Relaxed structures: ZrNbAlC

In ZrNbAlC, every Nb atom was replaced by Hf or W. Each began in the structure of ZrNbAlC, and the atoms and the lattice relaxed within its symmetry.

ZrNbAlC (P-3m1), relaxed in LDA (VASP):
{"group": "P-3m1", "cell": {"a": 3.18, "c": 14.044}, "sites": [["Al", "2d", "1/3", "2/3", 0.7407], ["C", "1a", 0, 0, 0], ["C", "1b", 0, 0, 0.5], ["Nb", "2d", "1/3", "2/3", 0.4164], ["Zr", "2d", "1/3", "2/3", 0.0914]]}

ZrNbAlC (P-3m1), relaxed in BEEF-vdW (VASP):
{"group": "P-3m1", "cell": {"a": 3.222, "c": 14.231}, "sites": [["Al", "2d", "1/3", "2/3", 0.7408], ["C", "1a", 0, 0, 0], ["C", "1b", 0, 0, 0.5], ["Nb", "2d", "1/3", "2/3", 0.4163], ["Zr", "2d", "1/3", "2/3", 0.0914]]}

ZrNbAlC (P-3m1), relaxed in r2SCAN+D3(BJ)-ATM (our DFT code):
{"group": "P-3m1", "cell": {"a": 3.207, "c": 14.188}, "sites": [["Al", "2d", "1/3", "2/3", 0.7406], ["C", "1a", 0, 0, 0], ["C", "1b", 0, 0, 0.5], ["Nb", "2d", "1/3", "2/3", 0.4159], ["Zr", "2d", "1/3", "2/3", 0.0915]]}

ZrHfAlC (P-3m1), relaxed in PBEsol (our DFT code):
{"group": "P-3m1", "cell": {"a": 3.266, "c": 14.403}, "sites": [["Al", "2d", "1/3", "2/3", 0.7478], ["C", "1a", 0, 0, 0], ["C", "1b", 0, 0, 0.5], ["Hf", "2d", "1/3", "2/3", 0.4142], ["Zr", "2d", "1/3", "2/3", 0.0875]]}

ZrHfAlC (P-3m1), relaxed in LDA (VASP):
{"group": "P-3m1", "cell": {"a": 3.248, "c": 14.315}, "sites": [["Al", "2d", "1/3", "2/3", 0.7475], ["C", "1a", 0, 0, 0], ["C", "1b", 0, 0, 0.5], ["Hf", "2d", "1/3", "2/3", 0.4144], ["Zr", "2d", "1/3", "2/3", 0.0878]]}

ZrHfAlC (P-3m1), relaxed in BEEF-vdW (VASP):
{"group": "P-3m1", "cell": {"a": 3.295, "c": 14.487}, "sites": [["Al", "2d", "1/3", "2/3", 0.7479], ["C", "1a", 0, 0, 0], ["C", "1b", 0, 0, 0.5], ["Hf", "2d", "1/3", "2/3", 0.4139], ["Zr", "2d", "1/3", "2/3", 0.0879]]}

ZrHfAlC (P-3m1), relaxed in r2SCAN+D3(BJ)-ATM (our DFT code):
{"group": "P-3m1", "cell": {"a": 3.282, "c": 14.42}, "sites": [["Al", "2d", "1/3", "2/3", 0.7474], ["C", "1a", 0, 0, 0], ["C", "1b", 0, 0, 0.5], ["Hf", "2d", "1/3", "2/3", 0.4138], ["Zr", "2d", "1/3", "2/3", 0.0882]]}

ZrHfAlC (P-3m1), relaxed in HSE06 (our DFT code):
{"group": "P-3m1", "cell": {"a": 3.287, "c": 14.462}, "sites": [["Al", "2d", "1/3", "2/3", 0.7481], ["C", "1a", 0, 0, 0], ["C", "1b", 0, 0, 0.5], ["Hf", "2d", "1/3", "2/3", 0.4142], ["Zr", "2d", "1/3", "2/3", 0.0871]]}

ZrWAlC (P-3m1), relaxed in r2SCAN (our DFT code):
{"group": "P-3m1", "cell": {"a": 3.175, "c": 13.856}, "sites": [["Al", "2d", "1/3", "2/3", 0.7324], ["C", "1a", 0, 0, 0], ["C", "1b", 0, 0, 0.5], ["W", "2d", "1/3", "2/3", 0.4191], ["Zr", "2d", "1/3", "2/3", 0.0947]]}

ZrWAlC (P-3m1), relaxed in PBEsol (our DFT code):
{"group": "P-3m1", "cell": {"a": 3.15, "c": 13.838}, "sites": [["Al", "2d", "1/3", "2/3", 0.7334], ["C", "1a", 0, 0, 0], ["C", "1b", 0, 0, 0.5], ["W", "2d", "1/3", "2/3", 0.4189], ["Zr", "2d", "1/3", "2/3", 0.0943]]}

ZrWAlC (P-3m1), relaxed in LDA (VASP):
{"group": "P-3m1", "cell": {"a": 3.138, "c": 13.752}, "sites": [["Al", "2d", "1/3", "2/3", 0.7335], ["C", "1a", 0, 0, 0], ["C", "1b", 0, 0, 0.5], ["W", "2d", "1/3", "2/3", 0.4185], ["Zr", "2d", "1/3", "2/3", 0.0945]]}

ZrWAlC (P-3m1), relaxed in BEEF-vdW (VASP):
{"group": "P-3m1", "cell": {"a": 3.18, "c": 13.913}, "sites": [["Al", "2d", "1/3", "2/3", 0.7336], ["C", "1a", 0, 0, 0], ["C", "1b", 0, 0, 0.5], ["W", "2d", "1/3", "2/3", 0.4185], ["Zr", "2d", "1/3", "2/3", 0.0945]]}

ZrWAlC (P-3m1), relaxed in r2SCAN+D3(BJ)-ATM (our DFT code):
{"group": "P-3m1", "cell": {"a": 3.165, "c": 13.822}, "sites": [["Al", "2d", "1/3", "2/3", 0.7327], ["C", "1a", 0, 0, 0], ["C", "1b", 0, 0, 0.5], ["W", "2d", "1/3", "2/3", 0.4187], ["Zr", "2d", "1/3", "2/3", 0.095]]}

ZrWAlC (P-3m1), relaxed in HSE06 (our DFT code):
{"group": "P-3m1", "cell": {"a": 3.168, "c": 13.813}, "sites": [["Al", "2d", "1/3", "2/3", 0.7319], ["C", "1a", 0, 0, 0], ["C", "1b", 0, 0, 0.5], ["W", "2d", "1/3", "2/3", 0.4198], ["Zr", "2d", "1/3", "2/3", 0.0939]]}

ZrHfAlC (P-3m1), held on the lattice of ZrNbAlC, relaxed in r2SCAN (our DFT code):
{"group": "P-3m1", "cell": {"a": 3.217, "c": 14.226}, "sites": [["Al", "2d", "1/3", "2/3", 0.7475], ["C", "1a", 0, 0, 0], ["C", "1b", 0, 0, 0.5], ["Hf", "2d", "1/3", "2/3", 0.4123], ["Zr", "2d", "1/3", "2/3", 0.0897]]}

ZrHfAlC (P-3m1), held on the lattice of ZrNbAlC, relaxed in PBEsol (our DFT code):
{"group": "P-3m1", "cell": {"a": 3.195, "c": 14.138}, "sites": [["Al", "2d", "1/3", "2/3", 0.7479], ["C", "1a", 0, 0, 0], ["C", "1b", 0, 0, 0.5], ["Hf", "2d", "1/3", "2/3", 0.4123], ["Zr", "2d", "1/3", "2/3", 0.0894]]}

ZrHfAlC (P-3m1), held on the lattice of ZrNbAlC, relaxed in LDA (VASP):
{"group": "P-3m1", "cell": {"a": 3.18, "c": 14.044}, "sites": [["Al", "2d", "1/3", "2/3", 0.7477], ["C", "1a", 0, 0, 0], ["C", "1b", 0, 0, 0.5], ["Hf", "2d", "1/3", "2/3", 0.4124], ["Zr", "2d", "1/3", "2/3", 0.0897]]}

ZrHfAlC (P-3m1), held on the lattice of ZrNbAlC, relaxed in BEEF-vdW (VASP):
{"group": "P-3m1", "cell": {"a": 3.222, "c": 14.23}, "sites": [["Al", "2d", "1/3", "2/3", 0.748], ["C", "1a", 0, 0, 0], ["C", "1b", 0, 0, 0.5], ["Hf", "2d", "1/3", "2/3", 0.4121], ["Zr", "2d", "1/3", "2/3", 0.0897]]}

ZrHfAlC (P-3m1), held on the lattice of ZrNbAlC, relaxed in r2SCAN+D3(BJ)-ATM (our DFT code):
{"group": "P-3m1", "cell": {"a": 3.207, "c": 14.189}, "sites": [["Al", "2d", "1/3", "2/3", 0.7475], ["C", "1a", 0, 0, 0], ["C", "1b", 0, 0, 0.5], ["Hf", "2d", "1/3", "2/3", 0.4121], ["Zr", "2d", "1/3", "2/3", 0.0899]]}

ZrHfAlC (P-3m1), held on the lattice of ZrNbAlC, relaxed in HSE06 (our DFT code):
{"group": "P-3m1", "cell": {"a": 3.202, "c": 14.178}, "sites": [["Al", "2d", "1/3", "2/3", 0.7482], ["C", "1a", 0, 0, 0], ["C", "1b", 0, 0, 0.5], ["Hf", "2d", "1/3", "2/3", 0.4123], ["Zr", "2d", "1/3", "2/3", 0.0891]]}
